Relaxed structures from a DFT study of the fcc Ir(111) / 7 atomic planes of Ta-terminated WC-type TaN(0001) / fcc Ir(111) junction

They can include metastable forms and reference structures, such as a clean host or a free molecule. Learned potentials proposed many of the starting structures, and made any amorphous part.

The stack (Ir160N39Ta52), relaxed in r2SCAN under constraints:
251
Lattice="10.7794 0 0 -5.3897 9.3352 0 0 0 45" pbc="T T F"
Ir 0 1.556 6.5
Ir 2.695 1.556 6.5
Ir 5.39 1.556 6.5
Ir 8.085 1.556 6.5
Ir -1.347 3.89 6.5
Ir 1.347 3.89 6.5
Ir 4.042 3.89 6.5
Ir 6.737 3.89 6.5
Ir -2.695 6.223 6.5
Ir 0 6.223 6.5
Ir 2.695 6.223 6.5
Ir 5.39 6.223 6.5
Ir -4.042 8.557 6.5
Ir -1.347 8.557 6.5
Ir 1.347 8.557 6.5
Ir 4.042 8.557 6.5
Ir 1.347 0.778 8.73
Ir 4.042 0.778 8.73
Ir 6.737 0.778 8.73
Ir 9.432 0.778 8.73
Ir 0 3.112 8.73
Ir 2.695 3.112 8.73
Ir 5.39 3.112 8.73
Ir 8.085 3.112 8.73
Ir -1.347 5.446 8.73
Ir 1.347 5.446 8.73
Ir 4.042 5.446 8.73
Ir 6.737 5.446 8.73
Ir -2.695 7.779 8.73
Ir 0 7.779 8.73
Ir 2.695 7.779 8.73
Ir 5.39 7.779 8.73
Ir 2.674 0.008 10.937
Ir 5.384 0 10.939
Ir 10.762 0.007 10.942
Ir -1.345 2.339 10.939
Ir 1.341 2.342 10.943
Ir 4.037 2.325 10.943
Ir 6.739 2.316 10.942
Ir 5.393 4.646 10.936
Ir -2.689 4.66 10.924
Ir 0.017 4.681 10.937
Ir 2.704 4.667 10.943
Ir -1.343 7.011 10.924
Ir 1.362 7.012 10.942
Ir 4.045 6.995 10.939
Ir 6.727 7.001 10.924
Ir 8.084 -0.001 10.951
Ir 6.748 3.841 13.147
Ir -2.695 6.222 13.087
Ir 0.035 6.259 13.147
Ir -4.094 8.57 13.146
Ir -1.395 8.572 13.15
Ir 5.361 1.544 13.179
Ir 0.001 1.585 13.179
Ir 2.666 1.569 13.183
Ir 8.102 1.557 13.188
Ir -1.314 3.923 13.151
Ir 1.369 3.906 13.183
Ir 4.044 3.86 13.183
Ir 2.718 6.206 13.178
Ir 5.4 6.175 13.15
Ir 4.031 8.539 13.189
Ir 1.335 8.573 13.19
Ir 6.811 5.387 15.296
Ir -1.333 5.54 15.296
Ir -2.783 7.746 15.292
Ir 8.182 3.117 15.435
Ir 5.344 7.689 15.435
Ir -0.055 7.866 15.432
Ir 3.895 0.724 15.516
Ir 1.232 0.796 15.49
Ir 6.774 0.769 15.483
Ir 9.403 0.752 15.481
Ir 5.429 3.004 15.494
Ir 0.023 3.265 15.519
Ir 4.162 5.346 15.518
Ir 1.421 5.536 15.495
Ir 2.685 7.819 15.48
Ir 2.692 3.111 15.589
Ta 5.22 0.763 17.733
Ta -0.614 2.09 17.732
Ta 7.153 2.905 17.729
Ta -1.493 4.896 17.723
Ta 6.319 5.835 17.721
Ta 3.448 6.476 17.729
Ta 0.628 7.076 17.727
Ta -2.164 7.935 17.722
Ta 5.663 8.683 17.727
Ta 2.685 9.333 17.736
Ta 2.35 1.456 17.76
Ta 4.288 3.645 17.76
Ta 1.422 4.228 17.761
N 3.544 0.25 19.217
N 0.639 0.974 19.219
N 8.477 1.676 19.182
N 5.561 2.404 19.222
N 2.687 3.11 19.242
N -0.22 3.798 19.216
N 7.626 4.555 19.178
N 4.734 5.281 19.214
N 1.857 5.951 19.219
N -1.038 6.664 19.177
N -3.921 7.444 19.174
N 3.937 8.146 19.179
N 1.03 8.842 19.183
Ta 5.175 0.711 20.618
Ta 2.278 1.436 20.632
Ta -0.636 2.152 20.614
Ta 7.237 2.873 20.611
Ta 4.342 3.593 20.632
Ta 1.439 4.302 20.631
Ta -1.468 5.019 20.607
Ta 6.416 5.75 20.602
Ta 3.517 6.465 20.609
Ta 0.612 7.168 20.608
Ta -2.283 7.894 20.605
Ta 5.596 8.623 20.603
Ta 2.684 9.332 20.6
N 8.486 1.674 22.041
N 7.658 4.544 22.048
N 4.765 5.266 22.05
N 1.856 5.982 22.05
N -1.05 6.696 22.048
N -3.944 7.42 22.04
N 3.932 8.139 22.03
N 1.022 8.849 22.041
N 3.516 0.234 22.06
N 0.614 0.962 22.051
N 5.587 2.387 22.06
N 2.69 3.112 22.071
N -0.221 3.829 22.058
Ta 5.167 0.709 23.497
Ta 2.27 1.442 23.503
Ta -0.632 2.157 23.486
Ta 7.245 2.86 23.488
Ta 4.353 3.586 23.503
Ta 1.449 4.312 23.497
Ta -1.462 5.024 23.49
Ta 6.421 5.741 23.482
Ta 3.522 6.462 23.472
Ta 0.608 7.176 23.483
Ta -2.298 7.9 23.487
Ta 5.586 8.622 23.47
Ta 2.682 9.328 23.468
N 3.481 0.244 24.925
N 0.586 0.974 24.887
N 8.49 1.644 24.878
N 5.597 2.355 24.925
N 2.712 3.135 24.93
N -0.211 3.838 24.916
N 7.665 4.535 24.913
N 4.789 5.278 24.886
N 1.882 6 24.881
N -1.058 6.701 24.912
N -3.975 7.431 24.878
N 3.93 8.138 24.858
N 1.024 8.822 24.883
Ta 3.593 6.484 26.34
Ta 5.53 8.673 26.34
Ta 2.664 9.257 26.338
Ta 5.144 0.585 26.378
Ta 2.172 1.526 26.382
Ta -0.698 2.17 26.368
Ta 7.263 2.771 26.37
Ta 4.471 3.625 26.381
Ta 1.518 4.374 26.373
Ta -1.461 5.026 26.359
Ta 6.463 5.79 26.366
Ta 0.631 7.115 26.367
Ta -2.382 7.928 26.369
Ir 3.928 8.144 28.51
Ir 0.006 1.045 28.582
Ir 8.046 1.234 28.603
Ir -1.47 3.517 28.616
Ir -2.77 5.804 28.615
Ir -0.142 5.787 28.618
Ir 2.466 5.832 28.607
Ir 5.132 5.758 28.582
Ir -4.113 8.04 28.608
Ir 1.258 8.301 28.576
Ir 1.188 3.388 28.666
Ir 6.571 3.563 28.664
Ir -1.364 8.154 28.665
Ir 2.654 1.089 28.81
Ir 5.289 1.24 28.803
Ir 3.84 3.447 28.807
Ir 9.342 1.905 30.92
Ir -0.124 4.239 30.909
Ir 5.23 4.271 30.948
Ir 7.96 4.272 30.908
Ir -1.442 6.592 30.91
Ir 1.236 6.619 30.92
Ir 3.901 6.603 30.915
Ir 6.597 6.579 30.919
Ir 2.604 8.941 30.915
Ir 5.279 8.894 30.916
Ir -0.079 8.958 30.947
Ir 1.244 1.875 30.95
Ir 3.929 1.923 31.013
Ir 6.659 1.958 30.95
Ir 2.531 4.27 30.953
Ir -2.796 8.876 30.953
Ir -1.461 5.034 33.147
Ir 1.238 0.345 33.162
Ir 3.936 0.36 33.173
Ir 6.642 0.381 33.161
Ir 9.329 0.366 33.155
Ir -0.11 2.695 33.159
Ir 2.572 2.701 33.174
Ir 5.282 2.711 33.173
Ir 7.986 2.711 33.155
Ir 1.218 5.042 33.156
Ir 3.909 5.043 33.161
Ir 6.619 5.035 33.158
Ir -2.805 7.351 33.156
Ir -0.11 7.374 33.158
Ir 2.577 7.377 33.155
Ir 5.273 7.359 33.154
Ir -0.112 1.145 35.367
Ir 2.582 1.145 35.367
Ir 5.277 1.145 35.367
Ir 7.972 1.145 35.367
Ir -1.46 3.479 35.367
Ir 1.235 3.479 35.367
Ir 3.93 3.479 35.367
Ir 6.625 3.479 35.367
Ir -2.807 5.813 35.367
Ir -0.112 5.813 35.367
Ir 2.582 5.813 35.367
Ir 5.277 5.813 35.367
Ir -4.155 8.146 35.367
Ir -1.46 8.146 35.367
Ir 1.235 8.146 35.367
Ir 3.93 8.146 35.367
Ir 1.235 1.923 37.597
Ir 3.93 1.923 37.597
Ir 6.625 1.923 37.597
Ir 9.32 1.923 37.597
Ir -0.112 4.257 37.597
Ir 2.582 4.257 37.597
Ir 5.277 4.257 37.597
Ir 7.972 4.257 37.597
Ir -1.46 6.591 37.597
Ir 1.235 6.591 37.597
Ir 3.93 6.591 37.597
Ir 6.625 6.591 37.597
Ir -2.807 8.924 37.597
Ir -0.112 8.924 37.597
Ir 2.582 8.924 37.597
Ir 5.277 8.924 37.597

The stack (Ir160N39Ta52), relaxed in r2SCAN under constraints:
251
Lattice="10.7794 0 0 -5.3897 9.3352 0 0 0 45" pbc="T T F"
Ir 0 1.556 6.5
Ir 2.695 1.556 6.5
Ir 5.39 1.556 6.5
Ir 8.085 1.556 6.5
Ir -1.347 3.89 6.5
Ir 1.347 3.89 6.5
Ir 4.042 3.89 6.5
Ir 6.737 3.89 6.5
Ir -2.695 6.223 6.5
Ir 0 6.223 6.5
Ir 2.695 6.223 6.5
Ir 5.39 6.223 6.5
Ir -4.042 8.557 6.5
Ir -1.347 8.557 6.5
Ir 1.347 8.557 6.5
Ir 4.042 8.557 6.5
Ir 1.347 0.778 8.73
Ir 4.042 0.778 8.73
Ir 6.737 0.778 8.73
Ir 9.432 0.778 8.73
Ir 0 3.112 8.73
Ir 2.695 3.112 8.73
Ir 5.39 3.112 8.73
Ir 8.085 3.112 8.73
Ir -1.347 5.446 8.73
Ir 1.347 5.446 8.73
Ir 4.042 5.446 8.73
Ir 6.737 5.446 8.73
Ir -2.695 7.779 8.73
Ir 0 7.779 8.73
Ir 2.695 7.779 8.73
Ir 5.39 7.779 8.73
Ir 0.006 0.01 10.923
Ir 2.709 0.01 10.942
Ir 8.075 0 10.922
Ir 1.342 2.333 10.939
Ir 4.041 2.333 10.95
Ir 6.719 2.341 10.94
Ir 9.411 2.341 10.936
Ir -0.004 4.657 10.942
Ir 2.697 4.65 10.941
Ir 5.391 4.673 10.939
Ir 8.078 4.676 10.942
Ir -4.025 7.015 10.936
Ir -1.338 7 10.942
Ir 1.35 6.979 10.933
Ir 4.049 6.994 10.923
Ir 0.002 9.329 10.937
Ir -0.046 1.571 13.15
Ir 8.031 1.569 13.142
Ir 2.707 6.176 13.144
Ir 1.356 8.509 13.143
Ir -4.007 8.592 13.149
Ir 4.044 8.559 13.084
Ir 5.377 1.537 13.187
Ir 2.684 1.57 13.188
Ir -1.378 3.901 13.181
Ir 1.32 3.877 13.179
Ir 4.06 3.892 13.186
Ir 6.736 3.918 13.176
Ir -2.674 6.239 13.182
Ir 0.002 6.191 13.179
Ir 5.424 6.259 13.151
Ir -1.324 8.538 13.176
Ir 9.341 0.75 15.29
Ir 2.766 7.727 15.283
Ir 5.402 7.88 15.303
Ir 6.69 0.684 15.425
Ir 1.296 0.865 15.435
Ir 4.136 5.457 15.434
Ir 4.031 0.812 15.481
Ir -0.14 3.058 15.509
Ir 2.732 3.103 15.484
Ir 5.357 3.087 15.475
Ir 7.965 3.128 15.49
Ir 1.396 5.342 15.483
Ir 6.759 5.599 15.522
Ir 0.119 7.676 15.512
Ir -2.618 7.865 15.496
Ir -1.35 5.438 15.585
Ta 1.983 0.047 17.727
Ta 9.972 0.894 17.719
Ta 7.025 1.651 17.724
Ta 4.043 2.303 17.736
Ta 1.185 3.06 17.731
Ta 6.138 4.393 17.726
Ta 3.122 5.198 17.73
Ta 5.256 7.194 17.723
Ta 2.286 8.132 17.718
Ta -0.586 8.784 17.73
Ta -1.681 3.763 17.754
Ta 0.253 5.951 17.756
Ta -2.612 6.537 17.758
N 8.216 0.408 19.17
N 5.294 1.114 19.181
N 2.388 1.808 19.183
N -0.488 2.55 19.21
N 7.387 3.276 19.213
N 4.445 3.977 19.182
N 1.526 4.706 19.219
N -1.346 5.415 19.236
N 6.527 6.099 19.213
N 3.593 6.854 19.176
N 0.699 7.585 19.213
N -2.175 8.257 19.219
N -5.069 8.963 19.177
Ta 1.97 0.135 20.611
Ta 9.857 0.858 20.6
Ta 6.955 1.587 20.601
Ta 4.041 2.299 20.602
Ta 1.142 3.014 20.615
Ta -1.754 3.738 20.62
Ta 6.11 4.452 20.607
Ta 3.201 5.175 20.61
Ta 0.308 5.898 20.629
Ta -2.594 6.605 20.626
Ta 5.279 7.318 20.604
Ta 2.383 8.052 20.603
Ta -0.516 8.77 20.615
N 8.197 0.382 22.038
N 5.289 1.107 22.038
N 2.382 1.818 22.047
N -0.514 2.534 22.047
N 7.36 3.258 22.038
N 4.447 3.974 22.039
N 6.524 6.128 22.047
N 3.623 6.845 22.047
N -5.077 8.993 22.047
N 1.55 4.695 22.058
N -1.345 5.419 22.06
N 0.731 7.575 22.057
N -2.174 8.287 22.057
Ta 1.97 0.145 23.489
Ta 9.851 0.858 23.479
Ta 6.952 1.583 23.467
Ta 4.038 2.298 23.479
Ta 1.131 3.02 23.489
Ta -1.765 3.741 23.477
Ta 6.11 4.449 23.47
Ta 3.204 5.166 23.491
Ta 0.309 5.901 23.501
Ta -2.591 6.615 23.49
Ta 5.285 7.316 23.485
Ta 2.393 8.042 23.49
Ta -0.509 8.771 23.489
N 8.216 0.396 24.88
N 5.313 1.122 24.875
N 2.374 1.822 24.91
N -0.547 2.55 24.88
N 7.357 3.259 24.859
N 4.452 3.944 24.88
N 1.521 4.7 24.924
N -1.375 5.431 24.891
N 6.529 6.102 24.879
N 3.636 6.811 24.917
N 0.753 7.593 24.923
N -2.168 8.297 24.915
N -5.075 8.99 24.912
Ta 7.021 1.608 26.336
Ta -1.824 3.797 26.344
Ta 6.09 4.383 26.338
Ta 1.969 0.151 26.358
Ta 9.887 0.905 26.363
Ta 4.065 2.236 26.365
Ta 1.047 3.042 26.366
Ta 3.185 5.039 26.374
Ta 0.216 5.981 26.381
Ta -2.66 6.633 26.368
Ta 5.299 7.232 26.368
Ta 2.508 8.076 26.373
Ta -0.436 8.832 26.369
Ir 7.343 3.284 28.509
Ir 3.269 0.935 28.62
Ir 8.551 0.904 28.582
Ir 0.642 0.95 28.611
Ir 5.877 0.979 28.598
Ir -0.691 3.191 28.617
Ir 4.67 3.447 28.57
Ir -1.972 5.524 28.589
Ir 6.071 5.712 28.601
Ir -3.449 7.996 28.612
Ir 2.046 3.307 28.664
Ir -0.793 7.867 28.668
Ir 4.597 8.046 28.658
Ir 0.673 5.575 28.818
Ir 3.309 5.726 28.793
Ir 1.858 7.932 28.799
Ir -0.769 1.724 30.915
Ir 1.971 1.74 30.909
Ir 7.312 1.749 30.912
Ir 4.647 1.766 30.919
Ir -2.088 4.039 30.917
Ir 3.334 4.107 30.945
Ir 6.015 4.086 30.912
Ir -3.415 6.386 30.918
Ir 4.681 6.439 30.945
Ir -2.102 8.721 30.907
Ir -4.796 8.753 30.907
Ir 3.252 8.753 30.942
Ir 0.618 4.023 30.954
Ir -0.736 6.358 30.953
Ir 1.952 6.408 31.011
Ir 0.551 8.753 30.95
Ir 1.951 0.181 33.146
Ir 4.629 0.189 33.155
Ir 7.321 0.189 33.159
Ir 10.031 0.181 33.156
Ir 0.607 2.498 33.155
Ir 3.301 2.521 33.157
Ir 5.988 2.524 33.154
Ir 8.685 2.505 33.153
Ir -0.74 4.827 33.163
Ir 1.959 4.843 33.173
Ir 7.351 4.848 33.153
Ir 4.664 4.863 33.159
Ir -2.089 7.177 33.159
Ir 0.594 7.184 33.174
Ir 3.305 7.193 33.172
Ir 6.008 7.193 33.153
Ir 0.605 0.96 35.366
Ir 3.299 0.96 35.366
Ir 5.994 0.96 35.366
Ir 8.689 0.96 35.366
Ir -0.743 3.293 35.366
Ir 1.952 3.293 35.366
Ir 4.647 3.293 35.366
Ir 7.342 3.293 35.366
Ir -2.09 5.627 35.366
Ir 0.604 5.627 35.366
Ir 3.299 5.627 35.366
Ir 5.994 5.627 35.366
Ir -3.438 7.961 35.366
Ir -0.743 7.961 35.366
Ir 1.952 7.961 35.366
Ir 4.647 7.961 35.366
Ir -0.743 1.738 37.596
Ir 1.952 1.738 37.596
Ir 4.647 1.738 37.596
Ir 7.342 1.738 37.596
Ir -2.09 4.071 37.596
Ir 0.604 4.071 37.596
Ir 3.299 4.071 37.596
Ir 5.994 4.071 37.596
Ir -3.438 6.405 37.596
Ir -0.743 6.405 37.596
Ir 1.952 6.405 37.596
Ir 4.647 6.405 37.596
Ir -4.785 8.739 37.596
Ir -2.09 8.739 37.596
Ir 0.604 8.739 37.596
Ir 3.299 8.739 37.596

The stack (Ir160N39Ta52), relaxed in r2SCAN under constraints:
251
Lattice="10.7794 0 0 -5.3897 9.3352 0 0 0 45" pbc="T T F"
Ir 0 1.556 6.5
Ir 2.695 1.556 6.5
Ir 5.39 1.556 6.5
Ir 8.085 1.556 6.5
Ir -1.347 3.89 6.5
Ir 1.347 3.89 6.5
Ir 4.042 3.89 6.5
Ir 6.737 3.89 6.5
Ir -2.695 6.223 6.5
Ir 0 6.223 6.5
Ir 2.695 6.223 6.5
Ir 5.39 6.223 6.5
Ir -4.042 8.557 6.5
Ir -1.347 8.557 6.5
Ir 1.347 8.557 6.5
Ir 4.042 8.557 6.5
Ir 1.347 0.778 8.73
Ir 4.042 0.778 8.73
Ir 6.737 0.778 8.73
Ir 9.432 0.778 8.73
Ir 0 3.112 8.73
Ir 2.695 3.112 8.73
Ir 5.39 3.112 8.73
Ir 8.085 3.112 8.73
Ir -1.347 5.446 8.73
Ir 1.347 5.446 8.73
Ir 4.042 5.446 8.73
Ir 6.737 5.446 8.73
Ir -2.695 7.779 8.73
Ir 0 7.779 8.73
Ir 2.695 7.779 8.73
Ir 5.39 7.779 8.73
Ir 0.015 0.011 10.941
Ir 8.09 0.01 10.922
Ir 4.025 2.341 10.941
Ir 6.716 2.342 10.935
Ir 9.426 2.335 10.938
Ir 0.001 4.65 10.942
Ir 2.696 4.673 10.939
Ir 5.383 4.676 10.942
Ir 8.079 4.659 10.943
Ir -4.033 7.001 10.942
Ir -1.344 6.979 10.935
Ir 1.353 6.993 10.924
Ir 4.059 7.015 10.937
Ir -2.692 9.329 10.939
Ir -0.01 9.334 10.923
Ir 1.347 2.333 10.95
Ir 5.338 1.567 13.142
Ir 8.038 1.571 13.145
Ir 0.01 6.176 13.149
Ir -1.336 8.507 13.15
Ir 1.348 8.554 13.084
Ir 4.078 8.594 13.145
Ir 2.684 1.536 13.188
Ir -0.012 1.572 13.189
Ir -1.377 3.879 13.178
Ir 1.363 3.891 13.187
Ir 4.042 3.918 13.178
Ir 6.706 3.903 13.179
Ir -2.694 6.194 13.183
Ir 5.411 6.241 13.182
Ir 2.728 6.256 13.152
Ir -4.019 8.54 13.176
Ir 6.653 0.746 15.281
Ir 0.078 7.722 15.301
Ir 2.713 7.875 15.296
Ir 4.003 0.687 15.432
Ir 9.376 0.868 15.427
Ir 1.443 5.448 15.437
Ir 1.338 0.817 15.478
Ir 0.034 3.105 15.484
Ir 2.664 3.085 15.48
Ir 5.272 3.121 15.48
Ir 7.936 3.06 15.508
Ir -1.312 5.338 15.493
Ir 4.062 5.595 15.516
Ir -2.576 7.681 15.522
Ir 5.464 7.871 15.496
Ir 6.729 5.446 15.586
Ta 10.036 0.069 17.727
Ta 7.242 0.929 17.718
Ta 4.286 1.68 17.726
Ta 1.315 2.327 17.736
Ta -1.536 3.093 17.731
Ta 3.403 4.425 17.727
Ta 0.395 5.236 17.728
Ta 2.521 7.23 17.721
Ta -0.448 8.165 17.722
Ta -3.315 8.805 17.73
Ta 6.371 3.789 17.752
Ta -2.469 5.977 17.758
Ta 5.443 6.559 17.757
N 5.485 0.439 19.171
N 2.564 1.14 19.182
N -0.34 1.836 19.183
N 7.564 2.581 19.209
N 4.657 3.306 19.212
N 1.715 4.006 19.18
N -1.199 4.735 19.22
N 6.706 5.442 19.236
N 3.797 6.13 19.211
N 0.862 6.886 19.178
N -2.029 7.613 19.216
N 5.877 8.283 19.22
N 2.981 8.994 19.175
Ta 10.021 0.164 20.61
Ta 7.128 0.888 20.6
Ta 4.226 1.617 20.602
Ta 1.312 2.328 20.603
Ta -1.585 3.043 20.614
Ta 6.296 3.766 20.62
Ta 3.38 4.481 20.607
Ta 0.473 5.205 20.611
Ta -2.42 5.927 20.629
Ta 5.457 6.633 20.626
Ta 2.55 7.348 20.604
Ta -0.345 8.082 20.605
Ta -3.245 8.798 20.615
N 5.469 0.412 22.039
N 2.56 1.135 22.039
N -0.347 1.846 22.048
N 7.538 2.563 22.047
N 4.631 3.287 22.038
N 1.718 4.003 22.04
N 3.795 6.157 22.047
N 0.895 6.874 22.049
N 2.973 9.022 22.047
N -1.178 4.724 22.058
N 6.706 5.447 22.059
N -1.997 7.604 22.058
N 5.877 8.316 22.057
Ta 10.021 0.172 23.49
Ta 7.124 0.887 23.48
Ta 4.224 1.612 23.468
Ta 1.309 2.327 23.48
Ta -1.597 3.05 23.49
Ta 6.288 3.77 23.476
Ta 3.382 4.477 23.471
Ta 0.475 5.195 23.493
Ta -2.419 5.93 23.501
Ta 5.459 6.642 23.489
Ta 2.557 7.344 23.486
Ta -0.335 8.072 23.492
Ta -3.237 8.8 23.49
N 5.491 0.428 24.882
N 2.584 1.151 24.877
N -0.356 1.851 24.913
N 7.508 2.579 24.88
N 4.632 3.285 24.86
N 1.723 3.973 24.883
N -1.21 4.732 24.923
N 6.678 5.458 24.888
N 3.802 6.126 24.879
N 0.907 6.842 24.921
N -1.977 7.623 24.924
N 5.881 8.322 24.914
N 2.978 9.017 24.911
Ta 4.296 1.631 26.34
Ta 6.235 3.82 26.342
Ta 3.368 4.402 26.339
Ta 10.021 0.172 26.359
Ta 7.169 0.938 26.365
Ta 1.329 2.268 26.364
Ta -1.68 3.081 26.371
Ta 0.451 5.075 26.376
Ta -2.517 6.013 26.379
Ta 5.393 6.65 26.37
Ta 2.575 7.252 26.369
Ta -0.22 8.113 26.376
Ta -3.177 8.861 26.368
Ir 4.647 3.281 28.51
Ir 0.581 0.92 28.613
Ir 5.851 0.893 28.583
Ir 8.73 0.938 28.614
Ir 3.189 0.959 28.613
Ir 7.383 3.171 28.604
Ir 1.98 3.43 28.581
Ir 6.118 5.516 28.578
Ir 3.377 5.706 28.603
Ir 4.643 7.988 28.619
Ir -0.64 3.282 28.664
Ir -3.474 7.858 28.66
Ir 1.9 8.034 28.667
Ir -2.008 5.553 28.799
Ir 0.626 5.706 28.805
Ir -0.823 7.912 28.809
Ir -0.721 1.725 30.909
Ir 4.623 1.737 30.916
Ir 7.318 1.712 30.918
Ir 1.958 1.752 30.917
Ir -2.074 4.008 30.949
Ir 6.001 4.028 30.914
Ir 0.644 4.089 30.947
Ir 3.328 4.075 30.914
Ir -3.421 6.342 30.946
Ir 4.676 6.374 30.919
Ir -4.79 8.707 30.908
Ir 0.563 8.74 30.95
Ir 3.293 8.741 30.907
Ir -0.738 6.389 31.012
Ir 1.993 6.428 30.952
Ir -2.136 8.737 30.951
Ir 10.042 0.167 33.146
Ir 1.941 0.175 33.155
Ir 4.631 0.176 33.161
Ir 7.341 0.168 33.158
Ir 0.612 2.506 33.157
Ir 3.299 2.51 33.154
Ir 5.995 2.493 33.154
Ir 8.696 2.484 33.155
Ir -0.731 4.827 33.173
Ir 1.975 4.849 33.16
Ir 4.662 4.836 33.154
Ir 7.351 4.814 33.161
Ir -2.094 7.168 33.173
Ir 0.615 7.179 33.173
Ir 3.32 7.18 33.155
Ir 6.003 7.163 33.157
Ir 0.61 0.946 35.366
Ir 3.305 0.946 35.366
Ir 6 0.946 35.366
Ir 8.695 0.946 35.366
Ir -0.737 3.279 35.366
Ir 1.958 3.279 35.366
Ir 4.653 3.279 35.366
Ir 7.347 3.279 35.366
Ir -2.085 5.613 35.366
Ir 0.61 5.613 35.366
Ir 3.305 5.613 35.366
Ir 6 5.613 35.366
Ir -3.432 7.947 35.366
Ir -0.737 7.947 35.366
Ir 1.958 7.947 35.366
Ir 4.653 7.947 35.366
Ir -0.737 1.724 37.596
Ir 1.958 1.724 37.596
Ir 4.653 1.724 37.596
Ir 7.347 1.724 37.596
Ir -2.085 4.057 37.596
Ir 0.61 4.057 37.596
Ir 3.305 4.057 37.596
Ir 6 4.057 37.596
Ir -3.432 6.391 37.596
Ir -0.737 6.391 37.596
Ir 1.958 6.391 37.596
Ir 4.653 6.391 37.596
Ir -4.779 8.725 37.596
Ir -2.085 8.725 37.596
Ir 0.61 8.725 37.596
Ir 3.305 8.725 37.596
